Relaxed structures: SrAu5Zn

Hydrostatic pressure was applied to SrAu5Zn. The atoms and the lattice relaxed at each pressure.

SrAu5Zn (I-4m2), at 2.5 GPa, relaxed in r2SCAN (VASP):
{"group": "I-4m2", "cell": {"a": 7.134, "c": 5.294}, "sites": [["Au", "2d", 0, 0.5, 0.75], ["Au", "8g", 0.196, 0.196, 0.5], ["Sr", "2a", 0, 0, 0], ["Zn", "2c", 0, 0.5, 0.25]]}

SrAu5Zn (I-4m2), at 2.5 GPa, relaxed in PBEsol (VASP):
{"group": "I-4m2", "cell": {"a": 7.055, "c": 5.253}, "sites": [["Au", "2d", 0, 0.5, 0.75], ["Au", "8g", 0.196, 0.196, 0.5], ["Sr", "2a", 0, 0, 0], ["Zn", "2c", 0, 0.5, 0.25]]}

SrAu5Zn (I-4m2), at 5 GPa, relaxed in r2SCAN (VASP):
{"group": "I-4m2", "cell": {"a": 7.083, "c": 5.263}, "sites": [["Au", "2d", 0, 0.5, 0.75], ["Au", "8g", 0.1962, 0.1962, 0.5], ["Sr", "2a", 0, 0, 0], ["Zn", "2c", 0, 0.5, 0.25]]}

SrAu5Zn (I-4m2), at 5 GPa, relaxed in PBEsol (VASP):
{"group": "I-4m2", "cell": {"a": 7.007, "c": 5.226}, "sites": [["Au", "2d", 0, 0.5, 0.75], ["Au", "8g", 0.1962, 0.1962, 0.5], ["Sr", "2a", 0, 0, 0], ["Zn", "2c", 0, 0.5, 0.25]]}

SrAu5Zn (I-4m2), at 10 GPa, relaxed in r2SCAN (VASP):
{"group": "I-4m2", "cell": {"a": 6.995, "c": 5.21}, "sites": [["Au", "2d", 0, 0.5, 0.75], ["Au", "8g", 0.1965, 0.1965, 0.5], ["Sr", "2a", 0, 0, 0], ["Zn", "2c", 0, 0.5, 0.25]]}

SrAu5Zn (I-4m2), at 10 GPa, relaxed in PBEsol (VASP):
{"group": "I-4m2", "cell": {"a": 6.922, "c": 5.178}, "sites": [["Au", "2d", 0, 0.5, 0.75], ["Au", "8g", 0.1967, 0.1967, 0.5], ["Sr", "2a", 0, 0, 0], ["Zn", "2c", 0, 0.5, 0.25]]}
